Relaxed surfaces of ZrNiAl2 (Cmcm)

Miller indices refer to the conventional cell with roughly a = 3.9 Å, b = 9.4 Å, c = 6.6 Å. A slab's termination, or an adsorbate's site, needn't be the most stable one. Unless it was free, the lattice is the bulk crystal's, which may come from another functional.

A (112) slab (20 Al, 10 Ni and 10 Zr atoms), relaxed in r2SCAN+rVV10:
40
Lattice="5.1818 0 0 -2.0314 9.8471 0 0 0 25.9249" pbc="T T F"
Al 2.265 1.537 7.474
Al -1.259 6.946 7.83
Ni -1.014 9.353 7.789
Zr 3.796 4.037 8.04
Al 1.282 5.653 8.065
Zr 1.414 8.64 8.275
Al 4.842 1.286 8.552
Ni 1.098 3.328 8.625
Ni 2.538 6.542 10
Al -1.264 8.572 9.959
Zr 2.212 1.229 10.356
Al 2.373 4.121 10.461
Al -0.321 2.883 10.6
Zr -0.191 5.763 10.646
Ni 4.655 0.463 11.025
Al 1.254 8.241 11.115
Al 2.356 5.83 12.378
Ni 0.982 3.756 12.452
Zr -1.384 8.29 12.807
Al 0.775 1.321 12.862
Al 3.288 0.103 13.063
Zr 3.416 2.981 13.118
Al -0.324 5.442 13.547
Ni 1.05 7.516 13.473
Al 0.777 3.031 14.81
Ni 4.589 0.961 14.9
Zr 2.223 5.508 15.279
Al 2.352 8.389 15.324
Al -0.342 7.151 15.464
Zr 1.85 0.195 15.569
Ni -0.507 4.73 15.925
Al 3.296 2.7 15.966
Ni 0.934 7.943 17.3
Al 4.402 0.138 17.373
Zr 0.618 2.632 17.65
Al 0.75 5.618 17.86
Zr 3.417 7.235 17.885
Ni 3.046 1.919 18.136
Al 3.29 4.326 18.095
Al -0.234 9.735 18.451

A (132) slab (24 Al, 12 Ni and 12 Zr atoms), relaxed in r2SCAN+rVV10:
48
Lattice="7.7136 0 0 -1.3646 8.1597 0 0 0 26.0543" pbc="T T F"
Zr 3.382 1.124 7.718
Al 0.94 6.512 7.833
Al 0.545 2.26 7.899
Ni 6.179 0.927 8.003
Al 5.417 3.133 8.032
Al 3.725 6.931 8.295
Ni -0.267 4.536 8.455
Zr 2.543 4.226 8.684
Zr -1.187 7.815 9.428
Al 5.376 5.162 9.639
Ni 1.731 7.617 9.842
Al 5.09 0.841 10.068
Al 2.143 1.627 10.162
Ni 4.17 3.07 10.324
Al 0.561 5.495 10.43
Zr 7.081 2.863 10.581
Zr 3.362 6.295 11.4
Al 2.201 3.668 11.697
Ni 6.258 6.021 11.772
Al 0.504 7.542 11.997
Al 6.764 0.086 12.102
Ni 0.984 1.599 12.303
Al 5.067 3.955 12.372
Zr 3.912 1.321 12.644
Zr 0.181 4.783 13.411
Al 6.74 2.149 13.683
Ni 3.11 4.505 13.752
Al 5.044 6.019 13.952
Al 2.225 6.722 14.057
Ni 5.55 0.083 14.282
Al 1.892 2.436 14.357
Zr -0.633 7.969 14.654
Zr 4.726 3.241 15.473
Al 3.532 0.609 15.625
Ni -0.077 3.034 15.73
Al 1.951 4.478 15.892
Al 6.717 5.263 15.986
Ni 0.998 6.647 16.212
Al 6.432 0.942 16.416
Zr 3.917 6.449 16.626
Zr 1.551 1.878 17.371
Ni 4.361 1.569 17.6
Al -0.996 7.333 17.759
Al 6.39 2.971 18.022
Ni 5.628 5.178 18.051
Al 3.549 3.845 18.155
Al 1.789 7.752 18.221
Zr 0.712 4.981 18.336

A (131) slab (20 Al, 10 Ni and 10 Zr atoms), relaxed in r2SCAN+rVV10 with the first 16 atoms held:
40
Lattice="7.6103 0 0 -3.2176 7.0105 0 0 0 26.0687" pbc="T T F"
Ni 5.759 3.039 10.989
Al 3.592 4.218 11.228
Zr 0.881 5.206 11.171
Al 4.121 1.313 11.338
Zr 6.832 0.325 11.394
Ni 1.954 2.492 11.577
Al -1.829 5.223 12.161
Al -0.213 2.817 12.735
Ni 3.614 5.547 13.319
Zr 1.954 0.704 13.502
Al 1.447 6.726 13.558
Zr 4.686 2.834 13.725
Al 1.976 3.822 13.669
Ni -0.191 5.001 13.908
Al 6.853 0.72 14.492
Al -2.358 5.326 15.066
Al 2.416 0.028 7.732
Al 0.757 4.781 8.157
Ni 0.324 0.483 8.802
Al 5.688 1.642 8.828
Zr 2.977 2.732 8.886
Al 3.028 5.775 8.898
Zr -1.915 4.769 9.093
Ni 0.909 6.999 9.317
Al 0.276 2.689 9.811
Al 1.949 0.287 10.457
Ni 4.676 1.058 15.66
Al 2.494 2.219 15.86
Zr -0.205 3.233 15.909
Al -0.163 6.312 15.967
Zr 2.559 5.367 16.093
Ni 0.889 0.463 16.248
Al 4.667 3.272 16.828
Al 6.36 0.84 17.424
Ni 2.539 3.503 17.874
Zr -2.269 5.769 18.127
Zr 3.592 0.861 18.239
Ni -1.142 3.12 18.299
Al 0.529 4.89 18.271
Al 0.947 1.849 18.427
